Relaxed crystal structures

Ba2LaNbO5(O2) (Fmm2), no spin, relaxed in r2SCAN:
{"group": "Fmm2", "cell": {"a": 8.878, "b": 8.705, "c": 8.834}, "sites": [["La", "4a", 0, 0, 0], ["Nb", "4a", 0, 0, 0.5105], ["Ba", "8b", 0.25, 0.25, 0.242], ["O", "8d", 0.0812, 0, 0.276], ["O", "4a", 0, 0, 0.7323], ["O", "8d", 0.2292, 0, 0.5313], ["O", "8c", 0, 0.2269, 0.488]]}

RbBa2NbO5 (I4/mcm), relaxed in r2SCAN:
{"group": "I4/mcm", "cell": {"a": 7.47, "c": 12.291}, "sites": [["Rb", "4a", 0, 0, 0.25], ["Ba", "8h", 0.1909, 0.6909, 0], ["Nb", "4b", 0, 0.5, 0.25], ["O", "4c", 0, 0, 0], ["O", "16l", 0.1354, 0.6354, 0.6547]]}

Cs3NbO4 (P21/m), relaxed in r2SCAN:
{"group": "P2_1/m", "cell": {"a": 6.802, "b": 6.542, "c": 9.07, "beta": 90.62}, "sites": [["Cs", "2e", 0.781, 0.25, -0.0059], ["Cs", "2e", 0.7794, 0.25, 0.5038], ["Cs", "2e", 0.2898, 0.25, 0.7537], ["Nb", "2e", 0.2118, 0.25, 0.2525], ["O", "2e", 0.3572, 0.25, 0.4264], ["O", "2e", 0.3671, 0.25, 0.0858], ["O", "4f", 0.0495, 0.0212, 0.2487]]}

Ba5Nb2O10 (C2), relaxed in r2SCANh:
{"group": "C2", "cell": {"a": 10.294, "b": 5.995, "c": 9.644, "beta": 110.54}, "sites": [["Ba", "2a", 0, 0, 0], ["Ba", "4c", 0.4111, 0.0015, 0.2407], ["Ba", "4c", 0.1494, -0.029, 0.4598], ["Nb", "4c", 0.713, 0.001, 0.145], ["O", "2a", 0, 0.5054, 0], ["O", "4c", 0.2524, 0.2668, 0.0118], ["O", "4c", 0.9044, 0.0352, 0.2577], ["O", "4c", 0.6688, 0.2538, 0.2449], ["O", "4c", 0.6753, 0.7904, 0.2695], ["O", "2b", 0, 0.6456, 0.5]]}

Ba5Nb2O9(O2) (Cm), relaxed in r2SCANh:
{"group": "Cm", "cell": {"a": 10.297, "b": 6.014, "c": 9.835, "beta": 110.76}, "sites": [["Ba", "2a", 0, 0, 0], ["Ba", "2a", 0.4155, 0, 0.2372], ["Ba", "2a", 0.5866, 0, 0.7746], ["Ba", "2a", 0.1442, 0, 0.4545], ["Ba", "2a", 0.834, 0, 0.5557], ["Nb", "2a", 0.7231, 0, 0.1534], ["Nb", "2a", 0.2821, 0, 0.8601], ["O", "2a", 0.523, 0, 0.0212], ["O", "4b", 0.2553, 0.2406, -0.0009], ["O", "2a", 0.9228, 0, 0.2345], ["O", "2a", 0.0977, 0, 0.7393], ["O", "4b", 0.7042, 0.2317, 0.2731], ["O", "4b", 0.3443, 0.2277, 0.7599], ["O", "4b", 0.0541, 0.3783, 0.5076]]}

Ra5Nb2O10 (C2), relaxed in r2SCAN:
{"group": "C2", "cell": {"a": 10.501, "b": 6.196, "c": 9.968, "beta": 110.9}, "sites": [["Ra", "2a", 0, 0, 0], ["Ra", "4c", 0.4078, 0.0023, 0.2379], ["Ra", "4c", 0.1483, 0.9698, 0.4539], ["Nb", "4c", 0.71, -0.0022, 0.1469], ["O", "2a", 0, 0.5115, 0], ["O", "4c", 0.2492, 0.2861, 0.0161], ["O", "4c", 0.8988, 0.0392, 0.2561], ["O", "4c", 0.6653, 0.2524, 0.238], ["O", "4c", 0.6728, 0.7956, 0.2667], ["O", "2b", 0, 0.6551, 0.5]]}

Ra5Nb2O9(O2) (Cm), relaxed in r2SCAN:
{"group": "Cm", "cell": {"a": 10.636, "b": 6.148, "c": 10.125, "beta": 110.29}, "sites": [["Ra", "2a", 0, 0, 0], ["Ra", "2a", 0.418, 0, 0.2356], ["Ra", "2a", 0.5872, 0, 0.7785], ["Ra", "2a", 0.1418, 0, 0.4504], ["Ra", "2a", 0.8362, 0, 0.5638], ["Nb", "2a", 0.7263, 0, 0.1581], ["Nb", "2a", 0.2773, 0, 0.8602], ["O", "2a", 0.54, 0, 0.0284], ["O", "4b", 0.2611, 0.2335, -0.0018], ["O", "2a", 0.9213, 0, 0.231], ["O", "2a", 0.0995, 0, 0.7439], ["O", "4b", 0.7084, 0.2293, 0.2725], ["O", "4b", 0.3449, 0.2228, 0.7657], ["O", "4b", 0.0596, 0.3798, 0.5089]]}

Cs8Nb2O9 (P-1), relaxed in r2SCAN:
{"group": "P-1", "cell": {"a": 7.328, "b": 7.202, "c": 10.786, "alpha": 109.25, "beta": 101.52, "gamma": 102.3}, "sites": [["Cs", "2i", 0.2154, 0.4074, 0.0632], ["Cs", "2i", 0.7923, 0.1303, 0.1933], ["Cs", "2i", 0.2553, 0.017, 0.2524], ["Cs", "2i", 0.2701, 0.6793, 0.457], ["Nb", "2i", 0.7387, 0.6692, 0.34], ["O", "2i", 0.9093, 0.64, 0.232], ["O", "2i", 0.5513, 0.4151, 0.2817], ["O", "2i", 0.6055, 0.8571, 0.323], ["O", "2i", 0.8754, 0.7299, 0.52], ["O", "1a", 0, 0, 0]]}

Rb8Nb2O9 (P-1), relaxed in r2SCAN:
{"group": "P-1", "cell": {"a": 6.934, "b": 6.902, "c": 10.255, "alpha": 109.6, "beta": 101.39, "gamma": 101.68}, "sites": [["Rb", "2i", 0.2079, 0.4106, 0.0716], ["Rb", "2i", 0.7944, 0.1245, 0.1954], ["Rb", "2i", 0.2502, 0.0126, 0.2486], ["Rb", "2i", 0.2779, 0.6872, 0.4622], ["Nb", "2i", 0.7418, 0.6644, 0.3393], ["O", "2i", 0.9219, 0.6302, 0.2249], ["O", "2i", 0.5474, 0.4015, 0.2827], ["O", "2i", 0.5945, 0.8562, 0.3201], ["O", "2i", 0.8866, 0.7334, 0.5287], ["O", "1a", 0, 0, 0]]}

K8Nb2O9 (P-1), relaxed in r2SCAN:
{"group": "P-1", "cell": {"a": 6.625, "b": 6.624, "c": 9.824, "alpha": 109.8, "beta": 101.29, "gamma": 101.57}, "sites": [["K", "2i", 0.2045, 0.4081, 0.0746], ["K", "2i", 0.7937, 0.123, 0.1927], ["K", "2i", 0.246, 0.0113, 0.2435], ["K", "2i", 0.2809, 0.6896, 0.4651], ["Nb", "2i", 0.746, 0.6673, 0.3398], ["O", "2i", 0.9343, 0.6282, 0.2203], ["O", "2i", 0.5453, 0.3932, 0.283], ["O", "2i", 0.5862, 0.8617, 0.317], ["O", "2i", 0.8972, 0.7424, 0.5377], ["O", "1a", 0, 0, 0]]}

Rb6Na2Nb2O9 (P-1), relaxed in LDA:
{"group": "P-1", "cell": {"a": 6.272, "b": 6.583, "c": 9.807, "alpha": 109.4, "beta": 105.97, "gamma": 99.71}, "sites": [["Rb", "2i", 0.2361, 0.4265, 0.0821], ["Rb", "2i", 0.7638, 0.1846, 0.1731], ["Na", "2i", 0.1874, -0.0374, 0.2189], ["Rb", "2i", 0.3223, 0.6874, 0.4739], ["Nb", "2i", 0.7937, 0.7797, 0.3574], ["O", "2i", 0.9473, 0.6566, 0.2259], ["O", "2i", 0.6076, 0.5109, 0.3321], ["O", "2i", 0.5568, 0.8951, 0.2815], ["O", "2i", 0.9442, 0.8889, 0.5776], ["O", "1a", 0, 0, 0]]}

Rb6Na2Nb2O9 (P-1), relaxed in r2SCAN:
{"group": "P-1", "cell": {"a": 6.41, "b": 6.83, "c": 9.982, "alpha": 109.31, "beta": 106.66, "gamma": 98.54}, "sites": [["Rb", "2i", 0.2391, 0.4188, 0.0808], ["Rb", "2i", 0.7703, 0.1884, 0.1758], ["Na", "2i", 0.1832, 0.9538, 0.2177], ["Rb", "2i", 0.3341, 0.6979, 0.4804], ["Nb", "2i", 0.7952, 0.7783, 0.358], ["O", "2i", 0.9531, 0.6623, 0.2315], ["O", "2i", 0.6176, 0.5202, 0.3342], ["O", "2i", 0.5626, 0.8915, 0.2779], ["O", "2i", 0.9374, 0.8927, 0.5756], ["O", "1a", 0, 0, 0]]}

Rb6K2Nb2O9 (P-1), relaxed in LDA:
{"group": "P-1", "cell": {"a": 6.7, "b": 6.743, "c": 9.797, "alpha": 110.14, "beta": 102.02, "gamma": 101.66}, "sites": [["K", "2i", 0.1912, 0.3979, 0.0734], ["Rb", "2i", 0.7808, 0.1227, 0.1877], ["Rb", "2i", 0.2443, 0.0099, 0.2519], ["Rb", "2i", 0.2802, 0.6809, 0.4601], ["Nb", "2i", 0.7391, 0.662, 0.3322], ["O", "2i", 0.9173, 0.6161, 0.2087], ["O", "2i", 0.5299, 0.4001, 0.2764], ["O", "2i", 0.5952, 0.865, 0.3198], ["O", "2i", 0.8965, 0.7302, 0.5287], ["O", "1a", 0, 0, 0]]}
